Relaxed structures from a DFT study of Li on Rh's site at the top of the slip by 1/6[11-2] on (111) in Rh (Fm-3m)

They can include metastable forms and reference structures, such as a clean host or a free molecule. Learned potentials proposed many of the starting structures, and made any amorphous part.

A guest at one site (LiRh119), relaxed in r2SCAN with the slip held:
120
Lattice="8.0634 -4.6554 0 0 9.3109 0 -0.5913 1.2104 22.0072" pbc="T T T"
Rh 5.376 -1.553 1.068
Rh 1.344 0.776 1.066
Rh 4.031 0.776 1.068
Rh 6.719 0.776 1.069
Rh -0.002 3.104 1.069
Rh 2.687 3.103 1.069
Rh 5.377 3.104 1.069
Rh 1.344 5.432 1.068
Rh 4.032 5.431 1.067
Rh 6.72 5.431 1.068
Rh 0 7.759 1.067
Rh 2.688 7.758 1.07
Rh 4.03 -0.777 3.262
Rh 6.715 -0.774 3.273
Rh 0.001 1.554 3.26
Rh 2.688 1.552 3.269
Rh 5.375 1.553 3.261
Rh 1.343 3.879 3.262
Rh 4.033 3.879 3.262
Rh 6.723 3.881 3.272
Rh 0 6.207 3.263
Rh 2.688 6.204 3.273
Rh 5.376 6.206 3.263
Rh 1.346 8.534 3.261
Rh -0.007 9.307 5.449
Rh 6.721 -2.331 5.464
Rh 2.689 0.002 5.463
Rh 5.38 0 5.455
Rh 1.345 2.327 5.464
Rh 4.031 2.327 5.465
Rh 6.717 2.325 5.464
Rh 0.004 4.655 5.462
Rh 2.689 4.659 5.455
Rh 5.372 4.655 5.464
Rh 1.342 6.987 5.464
Rh 4.033 6.987 5.463
Rh 1.35 0.78 7.642
Rh 5.378 -1.549 7.654
Rh 4.021 0.78 7.669
Rh 6.716 0.775 7.657
Rh 0.011 3.1 7.661
Rh 2.686 3.093 7.668
Rh 5.362 3.096 7.666
Rh 1.348 5.432 7.653
Rh 4.03 5.428 7.656
Rh 6.725 5.428 7.656
Rh 0 7.765 7.657
Rh 2.69 7.772 7.661
Rh 4.022 -0.783 9.828
Rh 6.715 -0.777 9.833
Rh 5.358 1.547 9.839
Rh 0.023 1.556 9.824
Rh 1.333 3.875 9.826
Rh 4.019 3.867 9.838
Rh 6.721 3.88 9.842
Rh -0.001 6.214 9.836
Rh 2.685 6.205 9.831
Rh 5.381 6.203 9.835
Rh 1.36 8.552 9.826
Li 2.702 1.56 9.86
Rh 4.782 -1.892 12.109
Rh 7.473 -1.893 12.103
Rh 0.767 0.443 12.086
Rh 3.448 0.431 12.108
Rh 6.124 0.436 12.108
Rh 2.099 2.77 12.106
Rh 4.77 2.755 12.101
Rh 7.469 2.763 12.115
Rh 0.753 5.086 12.108
Rh 3.44 5.086 12.106
Rh 6.128 5.087 12.116
Rh 2.096 7.42 12.103
Rh 7.474 -3.445 14.288
Rh 3.44 -1.118 14.297
Rh 6.128 -1.119 14.291
Rh 2.097 1.211 14.275
Rh 4.785 1.211 14.295
Rh 7.47 1.211 14.293
Rh 0.752 3.538 14.297
Rh 3.441 3.537 14.295
Rh 6.129 3.538 14.294
Rh 2.095 5.866 14.29
Rh 4.784 5.864 14.293
Rh 0.754 8.196 14.288
Rh 6.128 -2.67 16.485
Rh 2.095 -0.34 16.485
Rh 4.785 -0.341 16.486
Rh 7.476 -0.344 16.478
Rh 0.753 1.984 16.485
Rh 3.439 1.986 16.484
Rh 6.128 1.986 16.486
Rh 2.097 4.314 16.487
Rh 4.784 4.314 16.485
Rh 7.472 4.314 16.486
Rh 0.752 6.642 16.485
Rh 3.439 6.646 16.478
Rh 4.784 -1.894 18.681
Rh 7.472 -1.893 18.681
Rh 0.752 0.434 18.682
Rh 3.441 0.434 18.682
Rh 6.129 0.434 18.683
Rh 2.097 2.763 18.683
Rh 4.784 2.762 18.68
Rh 7.472 2.762 18.682
Rh 0.752 5.09 18.681
Rh 3.44 5.091 18.682
Rh 6.127 5.09 18.684
Rh 2.097 7.419 18.683
Rh 7.472 -3.445 20.879
Rh 3.441 -1.117 20.879
Rh 6.129 -1.118 20.878
Rh 2.097 1.211 20.877
Rh 4.784 1.211 20.882
Rh 7.472 1.211 20.879
Rh 0.754 3.539 20.877
Rh 3.439 3.537 20.879
Rh 6.128 3.538 20.879
Rh 2.096 5.866 20.878
Rh 4.784 5.866 20.879
Rh 0.753 8.193 20.88

A guest at one site (LiRh119), relaxed in r2SCAN with the slip held:
120
Lattice="8.0634 -4.6554 0 0 9.3109 0 -0.5913 1.2104 22.0072" pbc="T T T"
Rh 5.371 -1.55 1.077
Rh 1.344 0.776 1.072
Rh 4.032 0.778 1.066
Rh 6.72 0.776 1.069
Rh -0.001 3.103 1.066
Rh 2.689 3.103 1.067
Rh 5.38 3.106 1.078
Rh 1.344 5.428 1.076
Rh 4.032 5.431 1.068
Rh 6.719 5.432 1.065
Rh 0.001 7.758 1.065
Rh 2.687 7.757 1.066
Rh 4.035 -0.777 3.259
Rh 6.725 -0.777 3.267
Rh 2.685 1.55 3.266
Rh 5.372 1.549 3.268
Rh 0.002 1.551 3.266
Rh 1.345 3.884 3.259
Rh 4.027 3.878 3.268
Rh 6.716 3.877 3.258
Rh -0.001 6.212 3.267
Rh 2.689 6.211 3.267
Rh 5.379 6.204 3.266
Rh 1.344 8.538 3.265
Rh 6.731 -2.333 5.471
Rh 2.681 0.004 5.466
Rh 5.374 -0.004 5.463
Rh 1.344 2.322 5.465
Rh 4.021 2.321 5.472
Rh 6.719 2.33 5.464
Rh 0.003 4.656 5.462
Rh 2.685 4.656 5.462
Rh 5.377 4.653 5.463
Rh 1.345 6.995 5.47
Rh 4.034 6.987 5.463
Rh 0.004 9.312 5.462
Li 1.337 0.773 7.649
Rh 6.719 0.776 7.65
Rh 0.014 3.088 7.65
Rh 4.031 5.43 7.65
Rh 5.375 -1.553 7.652
Rh 4.011 0.777 7.654
Rh 2.677 3.084 7.653
Rh 5.377 3.104 7.651
Rh 1.344 5.431 7.652
Rh 6.74 5.432 7.651
Rh 0.013 7.777 7.653
Rh 2.68 7.779 7.652
Rh 4.022 -0.769 9.823
Rh 6.715 -0.781 9.827
Rh 0.012 1.546 9.819
Rh 2.676 1.545 9.823
Rh 5.376 1.557 9.832
Rh 1.344 3.868 9.822
Rh 4.036 3.877 9.832
Rh 6.73 3.886 9.819
Rh 0.001 6.206 9.831
Rh 2.682 6.206 9.828
Rh 5.376 6.209 9.829
Rh 1.345 8.548 9.82
Rh 4.784 -1.892 12.108
Rh 7.472 -1.895 12.109
Rh 0.758 0.439 12.099
Rh 3.442 0.433 12.113
Rh 6.126 0.437 12.11
Rh 2.096 2.764 12.113
Rh 4.78 2.761 12.113
Rh 7.473 2.762 12.106
Rh 0.753 5.089 12.108
Rh 3.441 5.086 12.111
Rh 6.129 5.091 12.106
Rh 2.095 7.417 12.109
Rh 7.472 -3.446 14.293
Rh 3.44 -1.118 14.294
Rh 6.129 -1.118 14.29
Rh 2.096 1.21 14.294
Rh 4.784 1.21 14.297
Rh 7.472 1.211 14.293
Rh 0.752 3.538 14.293
Rh 3.441 3.539 14.296
Rh 6.129 3.539 14.294
Rh 2.097 5.868 14.29
Rh 4.785 5.865 14.293
Rh 0.751 8.193 14.292
Rh 6.128 -2.669 16.485
Rh 2.097 -0.341 16.486
Rh 4.784 -0.342 16.489
Rh 7.473 -0.341 16.484
Rh 0.753 1.986 16.487
Rh 3.441 1.987 16.486
Rh 6.129 1.986 16.487
Rh 2.096 4.314 16.487
Rh 4.784 4.315 16.489
Rh 7.471 4.314 16.486
Rh 0.753 6.642 16.487
Rh 3.44 6.642 16.485
Rh 4.785 -1.893 18.684
Rh 7.473 -1.893 18.681
Rh 0.752 0.435 18.682
Rh 3.44 0.434 18.686
Rh 6.128 0.434 18.685
Rh 2.096 2.762 18.682
Rh 4.784 2.762 18.685
Rh 7.473 2.762 18.685
Rh 0.753 5.091 18.684
Rh 3.441 5.089 18.686
Rh 6.128 5.09 18.684
Rh 2.097 7.417 18.685
Rh 7.473 -3.445 20.88
Rh 3.441 -1.117 20.881
Rh 6.127 -1.117 20.881
Rh 2.096 1.211 20.88
Rh 4.784 1.21 20.882
Rh 7.473 1.211 20.881
Rh 0.753 3.538 20.88
Rh 3.442 3.538 20.882
Rh 6.128 3.539 20.88
Rh 2.096 5.865 20.881
Rh 4.784 5.865 20.88
Rh 0.753 8.192 20.881

A guest at one site (LiRh119), relaxed in r2SCAN with the slip held:
120
Lattice="8.0634 -4.6554 0 0 9.3109 0 -0.5913 1.2104 22.0072" pbc="T T T"
Rh 5.379 -1.555 1.071
Rh 1.344 0.778 1.069
Rh 4.034 0.774 1.063
Rh 6.725 0.775 1.072
Rh 0.001 3.103 1.07
Rh 2.686 3.102 1.07
Rh 5.372 3.1 1.071
Rh 1.344 5.435 1.062
Rh 4.027 5.43 1.071
Rh 6.717 5.43 1.063
Rh -0.001 7.764 1.071
Rh 2.689 7.764 1.072
Rh 4.033 -0.773 3.267
Rh 6.731 -0.783 3.274
Rh 5.374 1.548 3.267
Rh 0.005 1.555 3.267
Rh 2.682 1.555 3.267
Rh 1.344 3.875 3.266
Rh 4.021 3.873 3.275
Rh 6.718 3.883 3.266
Rh 0.003 6.208 3.267
Rh 2.685 6.207 3.266
Rh 5.377 6.204 3.266
Rh 1.344 8.547 3.275
Rh 6.739 -2.327 5.456
Rh 2.679 0.016 5.457
Rh 5.377 0.001 5.459
Li 1.339 2.324 5.453
Rh 4.012 2.328 5.458
Rh 6.72 2.329 5.458
Rh 0.01 4.639 5.456
Rh 2.678 4.638 5.457
Rh 5.375 4.655 5.457
Rh 1.345 6.984 5.458
Rh 4.033 6.983 5.458
Rh 0.01 9.328 5.457
Rh 5.378 -1.548 7.644
Rh 1.343 0.785 7.642
Rh 4.02 0.781 7.636
Rh 6.718 0.772 7.645
Rh 0.008 3.098 7.642
Rh 2.682 3.101 7.641
Rh 5.373 3.107 7.645
Rh 1.343 5.42 7.636
Rh 4.032 5.427 7.645
Rh 6.73 5.438 7.636
Rh 0.004 7.76 7.645
Rh 2.685 7.759 7.646
Rh 4.03 -0.775 9.827
Rh 6.725 -0.771 9.838
Rh -0.004 1.55 9.832
Rh 2.686 1.552 9.829
Rh 5.374 1.556 9.829
Rh 1.342 3.877 9.829
Rh 4.026 3.877 9.838
Rh 6.721 3.88 9.827
Rh 0 6.205 9.827
Rh 2.691 6.203 9.829
Rh 5.377 6.208 9.827
Rh 1.351 8.537 9.838
Rh 4.785 -1.895 12.11
Rh 7.473 -1.893 12.115
Rh 0.753 0.435 12.115
Rh 3.441 0.434 12.113
Rh 6.128 0.43 12.104
Rh 2.096 2.762 12.11
Rh 4.786 2.762 12.113
Rh 7.471 2.763 12.11
Rh 0.754 5.09 12.113
Rh 3.441 5.091 12.113
Rh 6.128 5.09 12.109
Rh 2.092 7.419 12.104
Rh 7.471 -3.445 14.296
Rh 3.44 -1.118 14.293
Rh 6.127 -1.117 14.296
Rh 2.098 1.21 14.296
Rh 4.784 1.211 14.297
Rh 7.471 1.21 14.292
Rh 0.753 3.539 14.297
Rh 3.441 3.539 14.295
Rh 6.128 3.538 14.296
Rh 2.097 5.866 14.295
Rh 4.784 5.866 14.297
Rh 0.753 8.194 14.298
Rh 6.128 -2.668 16.489
Rh 2.097 -0.341 16.489
Rh 4.784 -0.341 16.489
Rh 7.473 -0.341 16.486
Rh 0.752 1.987 16.487
Rh 3.44 1.987 16.491
Rh 6.129 1.986 16.489
Rh 2.096 4.313 16.488
Rh 4.784 4.314 16.49
Rh 7.472 4.314 16.49
Rh 0.752 6.642 16.489
Rh 3.44 6.642 16.489
Rh 4.784 -1.894 18.686
Rh 7.472 -1.893 18.685
Rh 0.753 0.434 18.686
Rh 3.44 0.435 18.687
Rh 6.127 0.435 18.685
Rh 2.096 2.763 18.684
Rh 4.785 2.762 18.686
Rh 7.472 2.762 18.686
Rh 0.752 5.09 18.686
Rh 3.442 5.09 18.687
Rh 6.128 5.09 18.685
Rh 2.096 7.418 18.685
Rh 7.473 -3.446 20.878
Rh 3.44 -1.118 20.88
Rh 6.128 -1.116 20.878
Rh 2.096 1.209 20.878
Rh 4.781 1.213 20.889
Rh 7.471 1.21 20.878
Rh 0.753 3.538 20.884
Rh 3.44 3.54 20.878
Rh 6.128 3.538 20.881
Rh 2.097 5.865 20.878
Rh 4.788 5.868 20.889
Rh 0.753 8.19 20.889

A guest at one site (LiRh119), relaxed in r2SCAN with the slip held:
120
Lattice="8.0634 -4.6554 0 0 9.3109 0 -0.5913 1.2104 22.0072" pbc="T T T"
Rh 5.378 -1.548 1.071
Rh 1.35 0.778 1.073
Rh 4.025 0.779 1.073
Rh 6.718 0.773 1.071
Rh 0.012 3.097 1.079
Rh 2.688 3.098 1.073
Rh 5.364 3.097 1.08
Rh 1.348 5.432 1.07
Rh 4.028 5.431 1.07
Rh 6.72 5.428 1.071
Rh -0.002 7.762 1.07
Rh 2.688 7.772 1.079
Rh 4.022 -0.76 3.262
Rh 6.719 -0.776 3.261
Rh 0.016 1.551 3.261
Li 2.689 1.554 3.262
Rh 5.359 1.552 3.263
Rh 1.352 3.863 3.261
Rh 4.023 3.864 3.262
Rh 6.72 3.879 3.262
Rh 0.001 6.207 3.262
Rh 2.687 6.207 3.261
Rh 5.375 6.207 3.261
Rh 1.353 8.551 3.261
Rh 5.364 0.007 5.445
Rh 2.688 4.643 5.444
Rh 0.011 9.318 5.444
Rh 6.722 -2.324 5.453
Rh 2.688 0.004 5.452
Rh 1.35 2.325 5.451
Rh 4.025 2.324 5.452
Rh 6.718 2.331 5.454
Rh -0.002 4.652 5.452
Rh 5.377 4.652 5.453
Rh 1.348 6.985 5.453
Rh 4.029 6.983 5.453
Rh 5.37 -1.551 7.644
Rh 1.347 0.778 7.645
Rh 4.029 0.776 7.645
Rh 6.715 0.78 7.645
Rh 2.687 3.101 7.645
Rh 1.342 5.427 7.643
Rh 4.033 5.426 7.644
Rh 6.723 5.435 7.645
Rh 0.006 7.761 7.644
Rh -0.004 3.105 7.653
Rh 5.381 3.107 7.653
Rh 2.687 7.755 7.654
Rh 4.034 -0.775 9.834
Rh 6.723 -0.778 9.823
Rh 0 1.55 9.834
Rh 2.688 1.552 9.827
Rh 5.374 1.551 9.834
Rh 1.346 3.881 9.833
Rh 4.03 3.879 9.834
Rh 6.716 3.878 9.822
Rh 0.001 6.207 9.832
Rh 2.687 6.211 9.823
Rh 5.375 6.208 9.832
Rh 1.343 8.536 9.835
Rh 4.784 -1.894 12.112
Rh 7.472 -1.893 12.111
Rh 0.752 0.435 12.114
Rh 3.44 0.434 12.112
Rh 6.129 0.434 12.112
Rh 2.097 2.761 12.112
Rh 4.785 2.763 12.111
Rh 7.472 2.762 12.11
Rh 0.752 5.091 12.112
Rh 3.441 5.091 12.111
Rh 6.128 5.089 12.112
Rh 2.096 7.418 12.113
Rh 7.471 -3.445 14.297
Rh 3.44 -1.118 14.298
Rh 6.129 -1.117 14.297
Rh 2.096 1.211 14.295
Rh 4.784 1.211 14.298
Rh 7.471 1.211 14.298
Rh 0.754 3.538 14.294
Rh 3.439 3.538 14.295
Rh 6.129 3.538 14.298
Rh 2.097 5.865 14.296
Rh 4.785 5.866 14.299
Rh 0.753 8.193 14.298
Rh 6.129 -2.669 16.49
Rh 2.096 -0.343 16.49
Rh 4.785 -0.341 16.491
Rh 7.471 -0.341 16.49
Rh 0.753 1.986 16.489
Rh 3.44 1.987 16.488
Rh 6.128 1.986 16.491
Rh 2.096 4.314 16.49
Rh 4.785 4.314 16.491
Rh 7.472 4.314 16.49
Rh 0.753 6.642 16.49
Rh 3.44 6.642 16.49
Rh 4.784 -1.894 18.686
Rh 7.472 -1.892 18.683
Rh 0.753 0.433 18.683
Rh 3.439 0.433 18.683
Rh 6.125 0.437 18.694
Rh 2.097 2.763 18.688
Rh 4.785 2.764 18.683
Rh 7.472 2.762 18.686
Rh 0.752 5.089 18.683
Rh 3.441 5.089 18.683
Rh 6.132 5.092 18.694
Rh 2.097 7.415 18.694
Rh 7.469 -3.447 20.875
Rh 3.442 -1.112 20.884
Rh 6.132 -1.122 20.884
Rh 2.097 1.213 20.882
Rh 4.787 1.209 20.875
Rh 7.477 1.209 20.884
Rh 0.754 3.537 20.883
Rh 3.438 3.537 20.883
Rh 6.125 3.535 20.884
Rh 2.097 5.869 20.875
Rh 4.779 5.864 20.884
Rh 0.751 8.199 20.884

A guest at one site (LiRh119), relaxed in r2SCAN with the slip held:
120
Lattice="8.0634 -4.6554 0 0 9.3109 0 -0.5913 1.2104 22.0072" pbc="T T T"
Rh 5.376 -1.551 1.067
Li 1.344 0.774 1.067
Rh 4.014 0.776 1.067
Rh 6.72 0.776 1.066
Rh 0.009 3.088 1.066
Rh 2.679 3.087 1.067
Rh 5.376 3.104 1.067
Rh 1.344 5.432 1.066
Rh 4.031 5.431 1.067
Rh 6.737 5.431 1.066
Rh 0.009 7.776 1.067
Rh 2.679 7.775 1.068
Rh 4.019 -0.769 3.249
Rh 1.343 3.866 3.249
Rh 6.731 3.886 3.249
Rh 6.717 -0.779 3.257
Rh 0.006 1.549 3.256
Rh 2.683 1.55 3.256
Rh 5.374 1.555 3.258
Rh 4.033 3.876 3.258
Rh 0.004 6.208 3.257
Rh 2.685 6.206 3.257
Rh 5.377 6.211 3.256
Rh 1.344 8.541 3.256
Rh 6.716 -2.327 5.461
Rh 2.687 0.001 5.454
Rh 5.373 0.004 5.453
Rh 1.344 2.325 5.454
Rh 4.034 2.329 5.462
Rh 6.724 2.329 5.453
Rh -0.001 4.651 5.452
Rh 2.689 4.651 5.453
Rh 5.379 4.659 5.453
Rh 1.344 6.98 5.461
Rh 4.027 6.985 5.453
Rh 0.002 9.313 5.454
Rh 5.379 -1.554 7.639
Rh 1.344 0.776 7.643
Rh 6.72 0.776 7.648
Rh 0.001 3.105 7.649
Rh 5.371 3.101 7.639
Rh 1.344 5.435 7.64
Rh 4.032 5.432 7.648
Rh -0.002 7.759 7.65
Rh 4.033 0.775 7.651
Rh 2.688 3.105 7.651
Rh 6.719 5.43 7.65
Rh 2.689 7.76 7.65
Rh 4.032 -0.778 9.832
Rh 6.72 -0.776 9.83
Rh 0.002 1.552 9.831
Rh 2.687 1.551 9.83
Rh 5.375 1.552 9.832
Rh 1.342 3.88 9.83
Rh 4.032 3.88 9.833
Rh 6.719 3.88 9.831
Rh 0.001 6.207 9.832
Rh 2.688 6.207 9.832
Rh 5.376 6.208 9.831
Rh 1.344 8.536 9.83
Rh 4.784 -1.893 12.114
Rh 7.472 -1.894 12.111
Rh 0.752 0.435 12.111
Rh 3.44 0.435 12.116
Rh 6.129 0.435 12.113
Rh 2.098 2.762 12.112
Rh 4.784 2.762 12.114
Rh 7.472 2.762 12.114
Rh 0.752 5.09 12.113
Rh 3.44 5.09 12.113
Rh 6.128 5.09 12.113
Rh 2.097 7.418 12.114
Rh 7.472 -3.445 14.297
Rh 3.44 -1.117 14.299
Rh 6.126 -1.116 14.299
Rh 2.096 1.211 14.297
Rh 4.785 1.21 14.299
Rh 7.472 1.21 14.298
Rh 0.753 3.537 14.297
Rh 3.443 3.539 14.3
Rh 6.128 3.538 14.298
Rh 2.096 5.866 14.298
Rh 4.784 5.866 14.298
Rh 0.753 8.192 14.298
Rh 6.129 -2.668 16.487
Rh 2.095 -0.342 16.488
Rh 4.781 -0.339 16.498
Rh 7.471 -0.342 16.487
Rh 0.753 1.987 16.493
Rh 3.44 1.988 16.487
Rh 6.128 1.986 16.49
Rh 2.097 4.314 16.488
Rh 4.788 4.316 16.499
Rh 7.473 4.313 16.487
Rh 0.753 6.638 16.498
Rh 3.44 6.642 16.49
Rh 4.788 -1.897 18.689
Rh 7.474 -1.894 18.688
Rh 0.753 0.437 18.687
Rh 3.443 0.433 18.68
Rh 6.133 0.433 18.689
Rh 2.094 2.76 18.688
Rh 4.781 2.759 18.689
Rh 7.471 2.767 18.689
Rh 0.753 5.093 18.68
Rh 3.436 5.089 18.689
Rh 6.125 5.088 18.68
Rh 2.098 7.423 18.689
Rh 7.478 -3.442 20.885
Rh 3.442 -1.114 20.884
Rh 6.14 -1.124 20.892
Rh 2.09 1.215 20.886
Rh 4.783 1.207 20.884
Rh 7.475 1.211 20.883
Rh 0.753 3.532 20.886
Rh 3.429 3.531 20.892
Rh 6.127 3.542 20.883
Rh 2.093 5.865 20.883
Rh 4.786 5.863 20.883
Rh 0.753 8.207 20.892
